Relaxed crystal structures

LiHf4Te8 (C2/m), relaxed in r2SCAN+rVV10:
{"group": "C2/m", "cell": {"a": 13.784, "b": 7.949, "c": 9.737, "beta": 134.96}, "sites": [["Li", "2a", 0, 0, 0], ["Hf", "4h", 0, 0.2563, 0.5], ["Hf", "4i", 0.2531, 0, 0.5016], ["Te", "4i", 0.042, 0, 0.7487], ["Te", "4i", 0.4545, 0, 0.2417], ["Te", "8j", 0.2072, 0.2525, 0.2456]]}

Lu3HfTe4 (Pm-3m), relaxed in r2SCAN+rVV10:
{"group": "Pm-3m", "cell": {"a": 5.947}, "sites": [["Hf", "1a", 0, 0, 0], ["Lu", "3c", 0, 0.5, 0.5], ["Te", "1b", 0.5, 0.5, 0.5], ["Te", "3d", 0.5, 0, 0]]}

Lu3HfTe4 (R-3m), no spin, relaxed in r2SCAN+rVV10:
{"group": "R-3m", "cell": {"a": 4.224, "c": 40.64}, "sites": [["Hf", "3a", 0, 0, 0], ["Lu", "3b", 0, 0, 0.5], ["Lu", "6c", 0, 0, 0.2527], ["Te", "6c", 0, 0, 0.1237], ["Te", "6c", 0, 0, 0.3722]]}

KBa2HfTe5 (Cmcm), relaxed in r2SCAN+rVV10:
{"group": "Cmcm", "cell": {"a": 18.274, "b": 10.122, "c": 6.607}, "sites": [["Hf", "4a", 0, 0, 0], ["K", "4c", 0, 0.5983, 0.25], ["Ba", "8g", 0.3126, 0.6903, 0.25], ["Te", "4c", 0, 0.2348, 0.25], ["Te", "8g", 0.113, 0.8778, 0.25], ["Te", "8e", 0.3256, 0, 0]]}

Rb2HfTe2F (P-3m1), relaxed in r2SCAN+rVV10:
{"group": "P-3m1", "cell": {"a": 4.111, "c": 11.709}, "sites": [["Hf", "1a", 0, 0, 0], ["Te", "2d", "1/3", "2/3", 0.1442], ["Rb", "2d", "1/3", "2/3", 0.6313], ["F", "1b", 0, 0, 0.5]]}

K2HfTe2Cl (P-3m1), relaxed in r2SCAN+rVV10:
{"group": "P-3m1", "cell": {"a": 4.18, "c": 11.965}, "sites": [["Hf", "1a", 0, 0, 0], ["Te", "2d", "1/3", "2/3", 0.1386], ["K", "2d", "1/3", "2/3", 0.6587], ["Cl", "1b", 0, 0, 0.5]]}

K2HfTe2Cl (P-3m1), relaxed in PBEsol:
{"group": "P-3m1", "cell": {"a": 4.132, "c": 12.038}, "sites": [["Hf", "1a", 0, 0, 0], ["Te", "2d", "1/3", "2/3", 0.1383], ["K", "2d", "1/3", "2/3", 0.6592], ["Cl", "1b", 0, 0, 0.5]]}

K6ScHf2Te6Cl3 (P-31m), relaxed in r2SCAN+rVV10:
{"group": "P-31m", "cell": {"a": 7.307, "c": 11.897}, "sites": [["Sc", "1a", 0, 0, 0], ["Hf", "2c", "1/3", "2/3", 0], ["Te", "6k", 0.3363, 0, 0.1385], ["K", "6k", 0.3324, 0, 0.6583], ["Cl", "1b", 0, 0, 0.5], ["Cl", "2d", "1/3", "2/3", 0.5]]}

K6Hf2TiTe6Cl3 (P-31m), relaxed in r2SCAN+rVV10:
{"group": "P-31m", "cell": {"a": 7.293, "c": 11.872}, "sites": [["Ti", "1a", 0, 0, 0], ["Hf", "2c", "1/3", "2/3", 0], ["Te", "6k", 0.3355, 0, 0.1369], ["K", "6k", 0.3324, 0, 0.6589], ["Cl", "1b", 0, 0, 0.5], ["Cl", "2d", "1/3", "2/3", 0.5]]}

K6Hf2ZrTe6Cl3 (P-31m), relaxed in r2SCAN+rVV10:
{"group": "P-31m", "cell": {"a": 7.276, "c": 11.952}, "sites": [["Zr", "1a", 0, 0, 0], ["Hf", "2c", "1/3", "2/3", 0], ["Te", "6k", 0.3397, 0, 0.1395], ["K", "6k", 0.3312, 0, 0.6582], ["Cl", "1b", 0, 0, 0.5], ["Cl", "2d", "1/3", "2/3", 0.5]]}

K2HfTe2Br (P-3m1), relaxed in r2SCAN+rVV10:
{"group": "P-3m1", "cell": {"a": 4.217, "c": 12.23}, "sites": [["Hf", "1a", 0, 0, 0], ["Te", "2d", "1/3", "2/3", 0.1343], ["K", "2d", "1/3", "2/3", 0.6687], ["Br", "1b", 0, 0, 0.5]]}

K2HfTe2Cl (P63/mmc), relaxed in r2SCAN+rVV10:
{"group": "P6_3/mmc", "cell": {"a": 4.072, "c": 24.87}, "sites": [["Hf", "2b", 0, 0, 0.25], ["Te", "4f", "1/3", "2/3", 0.1788], ["K", "4f", "1/3", "2/3", 0.5782], ["Cl", "2a", 0, 0, 0]]}

K2HfTe2Cl (P63/mmc), relaxed in r2SCAN+rVV10:
{"group": "P6_3/mmc", "cell": {"a": 4.158, "c": 24.173}, "sites": [["Hf", "2a", 0, 0, 0], ["Te", "4f", "1/3", "2/3", 0.0691], ["K", "4f", "1/3", "2/3", 0.6699], ["Cl", "2b", 0, 0, 0.25]]}
